Relaxed structures: Ag(001) on PbWO4(101) (scheelite structure)

The metal film is strained to fit the substrate, and the learned potential PET-MAD placed it. DFT then relaxed the substrate's upper half and the film's two nearest planes, with the rest of the film rigid.

The strained film alone (56 Ag atoms), relaxed in r2SCAN+rVV10:
56
Lattice="2.0925 5.0349 0 -19.2184 5.0349 0 0 0 28.6265" pbc="T T F"
Ag -14.747 4.989 16.363
Ag -13.703 7.506 16.354
Ag -1.166 0.828 16.634
Ag -3.816 1.882 16.642
Ag -6.426 3.029 16.647
Ag -0.145 3.357 16.637
Ag -9.093 4.089 16.636
Ag -2.808 4.418 16.639
Ag -17.691 4.738 16.608
Ag -11.792 5.233 16.612
Ag -5.417 5.562 16.642
Ag -8.068 6.614 16.639
Ag -16.656 7.258 16.611
Ag -10.754 7.754 16.618
Ag 0.62 1.572 18.741
Ag -10.899 3.369 18.741
Ag 1.666 4.09 18.74
Ag -9.852 5.883 18.744
Ag -8.283 2.298 18.774
Ag -2.009 2.62 18.755
Ag -4.609 3.735 18.777
Ag -13.46 4.461 18.811
Ag -7.234 4.815 18.76
Ag -0.965 5.137 18.773
Ag -16.037 5.513 18.809
Ag -3.568 6.252 18.76
Ag -12.418 6.978 18.807
Ag -14.991 8.033 18.805
Ag -1.246 0.85 20.937
Ag -3.843 1.929 20.937
Ag -6.439 3.008 20.937
Ag -0.2 3.367 20.937
Ag -9.035 4.087 20.937
Ag -2.796 4.446 20.937
Ag -17.869 4.806 20.937
Ag -11.631 5.165 20.937
Ag -5.392 5.525 20.937
Ag -14.227 6.244 20.937
Ag -7.988 6.604 20.937
Ag -16.823 7.323 20.937
Ag -10.584 7.683 20.937
Ag -13.18 8.762 20.937
Ag 0.575 1.569 22.974
Ag -8.26 2.288 22.974
Ag -2.021 2.648 22.974
Ag -10.856 3.367 22.974
Ag -4.617 3.727 22.974
Ag 1.621 4.086 22.974
Ag -13.452 4.446 22.974
Ag -7.213 4.806 22.974
Ag -0.975 5.165 22.974
Ag -16.048 5.525 22.974
Ag -9.809 5.885 22.974
Ag -3.571 6.244 22.974
Ag -12.405 6.964 22.974
Ag -15.001 8.042 22.974

The substrate's slab alone (48 O, 12 Pb and 12 W atoms), relaxed in r2SCAN+rVV10:
72
Lattice="2.0925 5.0349 0 -19.2184 5.0349 0 0 0 28.6265" pbc="T T F"
O -13.993 3.898 5.5
O -6.89 3.898 5.5
O 0.214 3.898 5.5
Pb -11.497 4.64 5.634
Pb -4.394 4.64 5.634
Pb -16.508 9.675 5.634
O -9.619 3.131 6.036
O -2.516 3.131 6.036
O -14.631 8.166 6.036
O -16.553 5.927 6.412
O -9.449 5.927 6.412
O -2.346 5.927 6.412
W -7.962 3.158 6.676
W -0.858 3.158 6.676
W -12.973 8.193 6.676
O -0.282 1.444 6.915
O -12.396 6.479 6.915
O -5.293 6.479 6.915
O -12.057 3.486 7.589
O -4.953 3.486 7.589
O -17.068 8.52 7.589
W -4.372 1.792 7.921
W -16.487 6.827 7.921
W -9.384 6.827 7.921
O -14.953 4.036 8.241
O -7.85 4.036 8.241
O -0.746 4.036 8.241
O -2.745 1.899 8.644
O -14.86 6.934 8.644
O -7.756 6.934 8.644
O -17.508 5.908 9.067
O -10.404 5.908 9.067
O -3.301 5.908 9.067
Pb -0.826 0.343 9.182
Pb -12.941 5.378 9.182
Pb -5.837 5.378 9.182
Pb -9.306 3.912 10.389
Pb -2.202 3.912 10.389
Pb -14.317 8.947 10.389
O -11.885 3.238 10.479
O -4.782 3.238 10.479
O -16.896 8.273 10.479
O -7.455 2.3 10.931
O -0.352 2.3 10.931
O -12.466 7.335 10.931
O -14.437 5.199 11.332
O -7.333 5.199 11.332
O -0.23 5.199 11.332
W -5.814 2.382 11.645
W -17.929 7.417 11.645
W -10.826 7.417 11.645
O -17.355 5.724 11.99
O -10.252 5.724 11.99
O -3.148 5.724 11.99
O -9.876 2.765 12.655
O -2.772 2.765 12.655
O -14.887 7.8 12.655
W -2.192 1.058 12.89
W -14.307 6.093 12.89
W -7.203 6.093 12.89
O -5.709 3.324 13.133
O -17.824 8.359 13.133
O -10.72 8.359 13.133
O -0.526 1.087 13.52
O -12.641 6.121 13.52
O -5.537 6.121 13.52
Pb -10.817 4.576 13.933
Pb -3.713 4.576 13.933
Pb -15.828 9.611 13.933
O -15.368 5.353 14.068
O -8.264 5.353 14.068
O -1.161 5.353 14.068

The strained film alone (56 Ag atoms), relaxed in r2SCAN+rVV10:
56
Lattice="2.0925 5.0349 0 -19.2184 5.0349 0 0 0 28.6265" pbc="T T F"
Ag -1.214 0.886 16.002
Ag -3.81 1.965 16.002
Ag -6.406 3.043 16.002
Ag -0.168 3.403 16.002
Ag -9.002 4.122 16.002
Ag -2.764 4.482 16.002
Ag -17.836 4.842 16.002
Ag -11.598 5.201 16.002
Ag -5.36 5.561 16.002
Ag -14.194 6.28 16.002
Ag -7.956 6.64 16.002
Ag -16.79 7.359 16.002
Ag -10.552 7.719 16.002
Ag -13.148 8.798 16.002
Ag 0.608 1.605 18.149
Ag -8.227 2.324 18.149
Ag -1.989 2.683 18.149
Ag -10.823 3.403 18.149
Ag -4.585 3.762 18.149
Ag 1.654 4.122 18.149
Ag -13.419 4.482 18.149
Ag -7.181 4.841 18.149
Ag -0.942 5.201 18.149
Ag -16.015 5.561 18.149
Ag -9.777 5.92 18.149
Ag -3.538 6.28 18.149
Ag -12.373 6.999 18.149
Ag -14.969 8.078 18.149
Ag -1.213 0.885 20.336
Ag -3.809 1.964 20.336
Ag -6.405 3.043 20.336
Ag -0.167 3.402 20.336
Ag -9.001 4.122 20.336
Ag -2.763 4.481 20.336
Ag -17.835 4.841 20.336
Ag -11.597 5.2 20.336
Ag -5.359 5.56 20.336
Ag -14.193 6.279 20.336
Ag -7.955 6.639 20.336
Ag -16.789 7.358 20.336
Ag -10.551 7.718 20.336
Ag -13.147 8.797 20.336
Ag 0.608 1.604 22.374
Ag -8.226 2.323 22.374
Ag -1.988 2.683 22.374
Ag -10.822 3.402 22.374
Ag -4.584 3.762 22.374
Ag 1.655 4.122 22.374
Ag -13.418 4.481 22.374
Ag -7.18 4.841 22.374
Ag -0.941 5.2 22.374
Ag -16.014 5.56 22.374
Ag -9.776 5.92 22.374
Ag -3.538 6.279 22.374
Ag -12.372 6.999 22.374
Ag -14.968 8.077 22.374
